Relaxed structures: HfNi2Si3

One point defect at a time was put into HfNi2Si3: Hf interstitial; C interstitial. The perfect cell has 48 atoms. Its lattice was held, and the atoms relaxed.

HfNi2Si3 (C2/m), relaxed in r2SCAN:
{"group": "C2/m", "cell": {"a": 5.322, "b": 5.322, "c": 11.952, "beta": 102.86}, "sites": [["Hf", "4i", 0.1502, 0, 0.3006], ["Ni", "4h", 0, 0.25, 0.5], ["Ni", "4i", 0.1002, 0.5, 0.2002], ["Si", "4i", 0.1951, 0.5, 0.3902], ["Si", "8j", 0.1996, 0.2501, 0.8991]]}

HfNi2Si3 (C2/m), relaxed in PBEsol:
{"group": "C2/m", "cell": {"a": 5.304, "b": 5.304, "c": 11.935, "beta": 102.84}, "sites": [["Hf", "4i", 0.1501, 0, 0.3004], ["Ni", "4h", 0, 0.25, 0.5], ["Ni", "4i", 0.1006, 0.5, 0.2008], ["Si", "4i", 0.1951, 0.5, 0.3903], ["Si", "8j", 0.1997, 0.2502, 0.8991]]}

HfNi2Si3 (C2/m), relaxed in r2SCAN+rVV10:
{"group": "C2/m", "cell": {"a": 5.308, "b": 5.308, "c": 11.934, "beta": 102.85}, "sites": [["Hf", "4i", 0.1503, 0, 0.3006], ["Ni", "4h", 0, 0.25, 0.5], ["Ni", "4i", 0.1003, 0.5, 0.2005], ["Si", "4i", 0.1951, 0.5, 0.3902], ["Si", "8j", 0.1996, 0.2501, 0.899]]}

A neutral Hf interstitial in HfNi2Si3 (C2/m), 48-atom cell, relaxed in r2SCAN:
{"group": "C2/m", "cell": {"a": 10.644, "b": 10.644, "c": 11.952, "beta": 102.86}, "sites": [["Hf", "2a", 0, 0, 0], ["Hf", "4i", 0.0746, 0, 0.2995], ["Hf", "4i", 0.0762, 0.5, 0.3058], ["Hf", "8j", 0.1729, 0.25, 0.6917], ["Ni", "4h", 0, 0.1251, 0.5], ["Ni", "4h", 0, 0.3756, 0.5], ["Ni", "4i", 0.1997, 0, 0.7998], ["Ni", "4i", 0.201, 0.5, 0.8004], ["Ni", "8j", 0.0501, 0.2493, 0.2], ["Ni", "8j", 0.2496, 0.3752, 0.4997], ["Si", "4i", 0.1509, 0, 0.6084], ["Si", "4i", 0.1536, 0.5, 0.6089], ["Si", "8j", 0.093, 0.3813, 0.8978], ["Si", "8j", 0.0979, 0.2487, 0.3915], ["Si", "8j", 0.124, 0.1504, 0.8939], ["Si", "8j", 0.144, 0.3815, 0.1019], ["Si", "8j", 0.1769, 0.1508, 0.1057]]}

A neutral Hf interstitial in HfNi2Si3 (C2/m), 48-atom cell, relaxed in PBEsol:
{"group": "C2/m", "cell": {"a": 10.607, "b": 10.607, "c": 11.935, "beta": 102.84}, "sites": [["Hf", "2a", 0, 0, 0], ["Hf", "4i", 0.0745, 0, 0.299], ["Hf", "4i", 0.0761, 0.5, 0.3058], ["Hf", "8j", 0.1731, 0.25, 0.6923], ["Ni", "4h", 0, 0.125, 0.5], ["Ni", "4h", 0, 0.3755, 0.5], ["Ni", "4i", 0.1996, 0, 0.7991], ["Ni", "4i", 0.2008, 0.5, 0.7997], ["Ni", "8j", 0.0503, 0.2495, 0.2007], ["Ni", "8j", 0.2497, 0.3752, 0.4996], ["Si", "4i", 0.151, 0, 0.6085], ["Si", "4i", 0.1536, 0.5, 0.6088], ["Si", "8j", 0.0926, 0.3818, 0.8978], ["Si", "8j", 0.0979, 0.2488, 0.3915], ["Si", "8j", 0.1237, 0.1501, 0.8938], ["Si", "8j", 0.1435, 0.3819, 0.1019], ["Si", "8j", 0.1766, 0.1506, 0.1056]]}

A neutral Hf interstitial in HfNi2Si3 (C2/m), 48-atom cell, relaxed in r2SCAN+rVV10:
{"group": "C2/m", "cell": {"a": 10.617, "b": 10.617, "c": 11.934, "beta": 102.85}, "sites": [["Hf", "2a", 0, 0, 0], ["Hf", "4i", 0.0746, 0, 0.2993], ["Hf", "4i", 0.0762, 0.5, 0.3059], ["Hf", "8j", 0.1729, 0.25, 0.6917], ["Ni", "4h", 0, 0.1251, 0.5], ["Ni", "4h", 0, 0.3756, 0.5], ["Ni", "4i", 0.1996, 0, 0.7995], ["Ni", "4i", 0.201, 0.5, 0.8002], ["Ni", "8j", 0.0502, 0.2493, 0.2002], ["Ni", "8j", 0.2496, 0.3752, 0.4997], ["Si", "4i", 0.1509, 0, 0.6085], ["Si", "4i", 0.1536, 0.5, 0.6089], ["Si", "8j", 0.0929, 0.3814, 0.8978], ["Si", "8j", 0.0979, 0.2487, 0.3915], ["Si", "8j", 0.124, 0.1504, 0.8939], ["Si", "8j", 0.1439, 0.3816, 0.1019], ["Si", "8j", 0.1769, 0.1508, 0.1056]]}

A neutral C interstitial in HfNi2Si3 (C2/m), 48-atom cell, relaxed in r2SCAN:
49
Lattice="-7.5264 0 0 0 7.5264 0 1.8816 1.8816 -11.6518" pbc="T T T"
Si 0.035 5.646 -10.604
Si -3.728 1.881 -10.495
Si -5.607 3.767 -10.484
Si -1.842 3.765 -10.483
Si -3.727 5.646 -10.521
Si -5.607 7.52 -10.486
Si -1.842 7.522 -10.487
Si 0.035 1.882 -10.419
Ni -3.724 3.747 -9.337
Ni 0.04 3.841 -9.303
Ni -3.724 7.544 -9.337
Ni 0.04 7.451 -9.305
Hf -5.612 1.881 -8.177
Hf -1.839 1.881 -8.178
Hf -5.401 5.645 -8.158
Hf -2.048 5.645 -8.159
C 0.039 5.644 -7.919
Si -3.725 3.711 -7.091
Si 0.039 3.725 -7.062
Si -3.725 7.579 -7.093
Si 0.04 7.564 -7.064
Ni -3.726 1.881 -5.809
Ni 0.04 1.881 -5.771
Ni -5.598 3.743 -5.826
Ni -1.851 3.743 -5.828
Ni -3.727 5.645 -5.835
Ni 0.04 5.645 -5.834
Ni -5.598 7.547 -5.83
Ni -1.851 7.547 -5.836
Si -5.61 5.647 -4.559
Si -1.84 5.648 -4.566
Si -5.597 1.88 -4.531
Si -1.853 1.879 -4.537
Hf -3.728 3.77 -3.503
Hf 0.043 3.763 -3.49
Hf -3.722 7.52 -3.504
Hf 0.036 7.527 -3.49
Ni -1.844 5.667 -2.353
Ni -5.606 1.876 -2.327
Ni -1.846 1.859 -2.337
Ni -5.608 5.65 -2.342
Si -1.84 3.766 -1.257
Si -3.722 1.876 -1.181
Si 0.034 1.877 -1.181
Si -5.605 3.766 -1.201
Si -3.721 5.651 -1.188
Si 0.034 5.65 -1.186
Si -5.606 7.524 -1.182
Si -1.839 7.524 -1.146

A neutral C interstitial in HfNi2Si3 (C2/m), 48-atom cell, relaxed in PBEsol:
49
Lattice="-7.5006 0 0 0 7.5006 0 1.8751 1.8751 -11.6363" pbc="T T T"
Si 0.031 5.627 -10.595
Si -3.718 1.875 -10.484
Si -1.835 3.746 -10.467
Si -5.589 3.755 -10.468
Si -3.712 5.626 -10.506
Si -5.588 7.492 -10.472
Si -1.835 7.501 -10.472
Si 0.038 1.876 -10.395
Ni -3.712 3.733 -9.318
Ni 0.039 3.839 -9.278
Ni 0.039 7.416 -9.281
Ni -3.711 7.52 -9.318
Hf -5.592 1.875 -8.165
Hf -1.833 1.875 -8.166
Hf -2.045 5.626 -8.15
Hf -5.379 5.626 -8.148
C 0.038 5.624 -7.924
Si -3.712 3.698 -7.081
Si 0.039 3.707 -7.053
Si 0.04 7.542 -7.057
Si -3.712 7.553 -7.082
Ni -3.713 1.875 -5.799
Ni 0.04 1.874 -5.761
Ni -5.579 3.731 -5.818
Ni -1.844 3.731 -5.819
Ni -3.713 5.626 -5.829
Ni 0.04 5.626 -5.844
Ni -5.58 7.52 -5.821
Ni -1.844 7.52 -5.827
Si -5.593 5.628 -4.556
Si -1.831 5.629 -4.562
Si -5.577 1.873 -4.524
Si -1.847 1.872 -4.53
Hf 0.043 3.749 -3.486
Hf -3.715 3.757 -3.497
Hf -3.709 7.494 -3.497
Hf 0.036 7.502 -3.486
Ni -1.836 5.651 -2.356
Ni -1.839 1.848 -2.339
Ni -5.587 1.87 -2.329
Ni -5.589 5.63 -2.347
Si -1.836 3.753 -1.262
Si -3.709 1.869 -1.178
Si 0.034 1.874 -1.177
Si -5.583 3.754 -1.198
Si -3.709 5.633 -1.187
Si 0.034 5.629 -1.184
Si -5.589 7.497 -1.182
Si -1.831 7.497 -1.136

A neutral C interstitial in HfNi2Si3 (C2/m), 48-atom cell, relaxed in r2SCAN+rVV10:
49
Lattice="-7.5072 0 0 0 7.5072 0 1.8768 1.8768 -11.6351" pbc="T T T"
Si 0.034 5.632 -10.589
Si -3.719 1.877 -10.481
Si -5.593 3.757 -10.468
Si -1.837 3.755 -10.467
Si -3.717 5.631 -10.506
Si -5.592 7.501 -10.471
Si -1.837 7.503 -10.471
Si 0.036 1.877 -10.403
Ni -3.715 3.737 -9.32
Ni 0.04 3.833 -9.286
Ni 0.039 7.431 -9.288
Ni -3.715 7.525 -9.321
Hf -5.597 1.876 -8.164
Hf -1.834 1.877 -8.165
Hf -5.385 5.631 -8.145
Hf -2.046 5.63 -8.146
C 0.038 5.629 -7.911
Si -3.716 3.7 -7.08
Si 0.039 3.715 -7.052
Si 0.04 7.545 -7.054
Si -3.716 7.561 -7.082
Ni -3.717 1.876 -5.8
Ni 0.04 1.876 -5.763
Ni -5.584 3.734 -5.818
Ni -1.846 3.734 -5.82
Ni -3.717 5.631 -5.827
Ni 0.04 5.631 -5.827
Ni -5.584 7.527 -5.822
Ni -1.846 7.527 -5.827
Si -5.596 5.633 -4.553
Si -1.835 5.634 -4.56
Si -5.583 1.875 -4.524
Si -1.848 1.874 -4.531
Hf -3.718 3.76 -3.499
Hf 0.043 3.753 -3.486
Hf -3.712 7.501 -3.5
Hf 0.036 7.508 -3.486
Ni -1.839 5.653 -2.352
Ni -5.592 1.871 -2.327
Ni -1.841 1.854 -2.337
Ni -5.594 5.636 -2.342
Si -1.836 3.756 -1.256
Si -3.712 1.871 -1.179
Si 0.034 1.872 -1.179
Si -5.59 3.756 -1.199
Si -3.712 5.637 -1.186
Si 0.034 5.636 -1.185
Si -5.591 7.505 -1.181
Si -1.834 7.504 -1.144
